Relaxed point defects in Mg2LiAlS4 (Pmn21)

Each is one defect in a periodic cell, named by the atoms that it adds and removes. Nearby atoms may have rearranged, and its site needn't be the most stable one. Unless it was free, the lattice is the bulk crystal's, which may come from another functional.

One Mg vacancy (Al8Li8Mg15S32, net moment 2 μB), relaxed in r2SCAN:
63
Lattice="7.9811 6.7448 -6.3442 15.9623 0 -12.6884 -15.9623 -13.4895 0" pbc="T T T"
S 11.984 -1.19 -16.775
S 19.943 5.547 -16.787
S 17.837 2.194 -16.654
S 9.893 -4.583 -16.486
Al 7.957 -5.598 -15.892
Mg 9.951 -2.192 -15.917
Mg 17.935 4.502 -15.893
Al 15.973 1.197 -15.842
S 7.973 -5.56 -13.63
S 16.078 1.316 -13.617
S 3.975 -5.808 -13.452
S 10.114 -2.19 -13.454
S 2.058 -8.85 -13.425
S 11.991 0.972 -13.439
Al 4.005 -7.936 -12.68
Mg 5.956 -4.548 -12.708
Mg 10.001 -4.536 -12.75
Al 11.991 -1.163 -12.703
Li 7.982 -1.085 -12.737
Mg 14.008 2.199 -12.74
Li 15.887 5.64 -12.683
S 3.988 -1.221 -10.427
S 11.961 5.574 -10.436
S -1.883 -11.296 -10.271
S -0.021 -7.711 -10.255
S 6.099 -4.553 -10.261
S 7.986 -0.974 -10.273
S 1.865 -4.56 -10.235
S 9.867 2.195 -10.242
Li 11.972 1.07 -9.572
Mg -1.997 -8.956 -9.535
Li 3.993 -5.662 -9.546
Al -0.018 -5.58 -9.505
Mg 1.964 -2.21 -9.526
Mg 6.01 -2.216 -9.532
Al 7.996 1.156 -9.516
Mg 9.955 4.544 -9.524
S 7.982 1.157 -7.253
S -0.009 -5.552 -7.249
S -5.867 -8.965 -7.071
S -2.122 -8.948 -7.081
S -4.004 -5.793 -7.061
S 2.094 -2.193 -7.069
S 5.844 -2.194 -7.08
S 3.997 0.967 -7.122
Li -7.895 -7.716 -6.4
Mg 2.022 -4.543 -6.356
Al 3.974 -1.161 -6.352
Li -0.005 -1.086 -6.363
Mg 5.97 2.21 -6.357
Mg -5.975 -11.3 -6.346
Al -4.002 -7.912 -6.339
Mg -2.046 -4.558 -6.332
S -9.884 -11.31 -3.893
S -7.992 -7.724 -3.941
S -1.858 -4.544 -3.88
S 0.001 -0.947 -3.901
Li -3.943 -5.702 -3.253
Mg -9.967 -8.961 -3.196
Mg -1.963 -2.198 -3.164
Li 3.926 1.097 -3.167
S -10.095 -8.959 -0.734
S -2.072 -2.173 -0.71
